Relaxed structures: R-3m RbDyS2(11-20) on P41212 TeO2(100)

2 cells of RbDyS2(11-20) on 3 of TeO2(100), with [2-201] along [011]; the film is strained by +2.3% and −0.1% in the plane and −0.5% along its normal. The learned potential PET-MAD placed the film on the substrate, for up to three pairs of terminations. DFT then relaxed up to 6 Å on each side of the interface, with the rest of the substrate held and the rest of the film rigid, and the same atoms of each slab alone.

The interface (18 Dy, 96 O, 18 Rb, 36 S and 48 Te atoms), relaxed in r2SCAN+rVV10:
216
Lattice="4.7759 7.6001 0 -9.5518 7.6001 0 0 0 51.2" pbc="T T F"
Te -4.876 7.51 6.804
Te -0.1 7.51 6.804
Te 4.676 7.51 6.804
O -6.37 6.397 6.979
O -1.594 6.397 6.979
O 3.181 6.397 6.979
O -0.716 1.507 7.541
O -5.492 9.107 7.541
O -0.716 9.107 7.541
O -3.124 4.142 7.775
O 1.652 4.142 7.775
O -3.124 11.742 7.775
O -8.668 6.99 8.363
O -3.892 6.99 8.363
O 0.884 6.99 8.363
Te -2.534 5.553 8.76
Te 2.242 5.553 8.76
Te -2.534 13.153 8.76
Te -2.299 2.028 9.013
Te -7.075 9.628 9.013
Te -2.299 9.628 9.013
O -1.153 3.411 9.597
O -5.928 11.011 9.597
O -1.153 11.011 9.597
O -6.433 8.184 10.103
O -1.657 8.184 10.103
O 3.119 8.184 10.103
O -4.053 5.252 10.195
O 0.723 5.252 10.195
O -4.053 12.852 10.195
O 1.242 2.409 10.658
O -3.534 10.009 10.658
O 1.242 10.009 10.658
Te -4.66 3.823 11.263
Te 0.116 3.823 11.263
Te -4.66 11.423 11.263
Te -4.909 7.614 11.424
Te -0.133 7.615 11.424
Te 4.643 7.615 11.424
O -6.035 6.19 11.973
O -1.259 6.19 11.973
O 3.517 6.19 11.973
O -3.045 4.289 12.524
O 1.731 4.289 12.524
O -3.045 11.889 12.524
O -0.656 1.411 12.601
O -5.432 9.011 12.601
O -0.656 9.011 12.601
O -8.396 7.111 13.1
O -3.62 7.111 13.1
O 1.155 7.111 13.1
Te -2.497 5.7 13.647
Te 2.279 5.7 13.647
Te -2.497 13.3 13.647
Te -2.279 1.9 13.865
Te -7.055 9.5 13.865
Te -2.279 9.5 13.865
O -1.155 3.311 14.413
O -5.931 10.911 14.413
O -1.155 10.911 14.413
O -4.119 5.211 14.912
O 0.656 5.211 14.912
O -4.119 12.811 14.912
O -6.507 8.089 14.989
O -1.731 8.089 14.989
O 3.045 8.089 14.989
O 1.233 2.389 15.488
O -3.543 9.989 15.488
O 1.233 9.989 15.488
Te -4.667 3.8 16.035
Te 0.109 3.8 16.035
Te -4.667 11.4 16.035
Te -4.885 7.6 16.253
Te -0.109 7.6 16.253
Te 4.667 7.6 16.253
O -6.008 6.189 16.801
O -1.233 6.189 16.801
O 3.543 6.189 16.801
O -3.045 4.289 17.299
O 1.731 4.289 17.299
O -3.045 11.889 17.299
O -0.656 1.411 17.377
O -5.432 9.011 17.377
O -0.656 9.011 17.377
O -8.396 7.111 17.875
O -3.62 7.111 17.875
O 1.155 7.111 17.875
Te -2.497 5.7 18.423
Te 2.279 5.7 18.423
Te -2.497 13.3 18.423
Te -2.279 1.9 18.641
Te -7.055 9.5 18.641
Te -2.279 9.5 18.641
O -1.155 3.311 19.189
O -5.931 10.911 19.189
O -1.155 10.911 19.189
O -4.119 5.211 19.688
O 0.656 5.211 19.688
O -4.119 12.811 19.688
O -6.507 8.089 19.765
O -1.731 8.089 19.765
O 3.045 8.089 19.765
O 1.253 2.413 20.343
O -3.537 9.966 20.274
O 1.221 9.962 20.302
Te -4.652 3.8 20.844
Te 0.099 3.821 20.842
Te -4.63 11.393 20.837
Te -4.86 7.545 20.968
Te -0.167 7.575 21.045
Te 4.619 7.574 21.06
O -6.027 6.175 21.501
O 3.472 6.185 21.51
O -1.224 6.148 21.616
O -5.496 8.979 22.019
O -3.139 4.295 22.135
O -0.939 8.989 22.12
O -3.031 11.871 22.121
O 1.551 4.406 22.218
O -0.772 1.358 22.273
O -8.467 7.031 22.705
O -3.635 7.11 22.666
O 1.09 7.303 22.723
Te -2.446 13.311 23.206
Te -2.58 5.689 23.32
Te 2.169 5.861 23.266
Te -6.868 9.399 23.419
O -5.421 10.728 23.677
Te -1.937 9.197 23.775
Te -1.852 1.827 23.872
O -6.387 7.984 24.449
O -0.403 10.037 24.501
O -0.416 2.839 24.605
O -1.673 7.566 24.566
O -4.089 5.209 24.664
O 0.914 5.395 24.768
O 2.994 7.864 24.801
O -3.603 12.615 24.788
Te -5.32 11.877 25.221
O -7.367 10.507 25.377
Te -4.825 3.981 25.93
Te 0.705 3.872 26.03
O -3.245 2.984 26.272
O -4.601 10.535 26.269
Rb 0.505 7.742 26.451
Rb -6.563 7.866 27.096
S 2.6 4.823 27.847
S 0.197 2.007 27.963
S -1.849 9.85 27.993
S -4.245 5.231 28.125
Dy -2.14 3.424 28.164
Dy -4.228 10.959 28.32
Rb 3.811 7.237 29.743
Dy 1.498 3.463 29.946
S -0.804 4.964 29.927
Rb -2.963 7.426 29.9
S -5.609 9.585 30.032
S 1.489 9.662 30.016
Dy -0.823 11.244 30
S -3.212 12.708 30.005
S 2.739 4.977 31.941
Rb 0.355 7.327 31.899
S 0.334 2.06 31.995
Dy -2.014 3.56 32.016
S -4.357 5.054 32.022
Rb -6.795 7.347 31.964
S -2.029 9.748 31.996
Dy -4.419 11.175 32.049
Dy 1.56 3.562 33.992
S -0.823 5.024 33.992
Rb -3.216 7.364 33.992
Rb 3.948 7.364 33.992
S -5.609 9.702 33.993
S 1.555 9.702 33.993
Dy -0.828 11.162 33.992
S -3.211 12.624 33.992
S 0.361 2.102 36.003
Dy -2.022 3.562 36.002
S -4.405 5.024 36.002
S 2.759 5.024 36.002
Rb -6.798 7.364 36.002
Rb 0.366 7.364 36.002
S -2.027 9.702 36.003
Dy -4.41 11.162 36.002
Dy 1.56 3.562 38.013
S -0.823 5.024 38.013
Rb -3.216 7.364 38.013
Rb 3.948 7.364 38.013
S -5.609 9.702 38.014
S 1.555 9.702 38.014
Dy -0.828 11.162 38.013
S -3.211 12.624 38.013
S 0.352 2.125 40.045
Dy -2.022 3.563 39.959
S -4.395 5 40.043
S 2.768 5 40.043
Rb -6.794 7.362 39.995
Rb 0.37 7.362 39.995
S -2.036 9.725 40.045
Dy -4.41 11.164 39.959
S -0.772 5.114 41.999
S -5.658 9.61 42.002
S 1.506 9.61 42.002
S -3.16 12.714 41.999
Rb -3.214 7.363 42.14
Rb 3.95 7.363 42.14
Dy 1.561 3.563 42.192
Dy -0.827 11.163 42.192
Dy -2.022 3.562 43.673
Dy -4.41 11.162 43.673
S 0.167 2.183 44.095
S -4.204 4.947 44.091
S 2.96 4.947 44.091
S -2.221 9.783 44.095
Rb -6.801 7.364 44.362
Rb 0.363 7.364 44.362

The strained slab of R-3m RbDyS2(11-20) alone (18 Dy, 18 Rb and 36 S atoms), relaxed in r2SCAN+rVV10:
72
Lattice="4.7759 7.6001 0 -9.5518 7.6001 0 0 0 30.24" pbc="T T F"
Rb -6.813 7.366 6.767
Rb 0.351 7.366 6.767
S 0.161 2.19 7.05
S -2.227 9.79 7.05
S -4.221 4.939 7.051
S 2.942 4.939 7.051
Dy -2.031 3.564 7.469
Dy -4.419 11.164 7.469
Dy 1.551 3.564 8.936
Dy -0.837 11.164 8.936
Rb -3.224 7.364 8.993
Rb 3.94 7.364 8.993
S -0.791 5.106 9.136
S -5.659 9.621 9.135
S 1.505 9.621 9.135
S -3.179 12.706 9.136
S 0.346 2.127 11.089
S -4.408 5.001 11.09
S 2.755 5.001 11.09
Rb -6.806 7.364 11.13
Rb 0.358 7.364 11.13
S -2.042 9.727 11.089
Dy -2.031 3.564 11.18
Dy -4.419 11.164 11.18
Dy 1.55 3.563 13.109
S -0.833 5.026 13.109
Rb -3.226 7.365 13.109
Rb 3.938 7.365 13.109
S -5.618 9.703 13.11
S 1.545 9.703 13.11
Dy -0.838 11.163 13.109
S -3.221 12.626 13.109
S 0.351 2.103 15.121
Dy -2.032 3.563 15.12
S -4.415 5.026 15.12
S 2.749 5.026 15.12
Rb -6.808 7.365 15.12
Rb 0.356 7.365 15.12
S -2.037 9.703 15.121
Dy -4.42 11.163 15.12
Dy 1.55 3.563 17.13
S -0.833 5.026 17.131
Rb -3.226 7.365 17.131
Rb 3.938 7.365 17.131
S -5.618 9.703 17.131
S 1.545 9.703 17.131
Dy -0.838 11.163 17.13
S -3.221 12.626 17.131
Dy -2.032 3.565 19.077
Rb -6.804 7.363 19.112
Rb 0.36 7.363 19.112
Dy -4.42 11.165 19.077
S 0.342 2.126 19.162
S -4.405 5.001 19.16
S 2.758 5.001 19.16
S -2.046 9.726 19.162
S -0.782 5.115 21.116
S -5.668 9.611 21.12
S 1.496 9.611 21.12
S -3.17 12.715 21.116
Dy 1.551 3.564 21.31
Rb -3.223 7.364 21.257
Rb 3.94 7.364 21.257
Dy -0.837 11.164 21.31
Dy -2.032 3.563 22.791
Dy -4.42 11.164 22.791
S 0.157 2.184 23.213
S -4.214 4.948 23.208
S 2.95 4.948 23.208
S -2.231 9.784 23.213
Rb -6.81 7.365 23.48
Rb 0.353 7.365 23.48
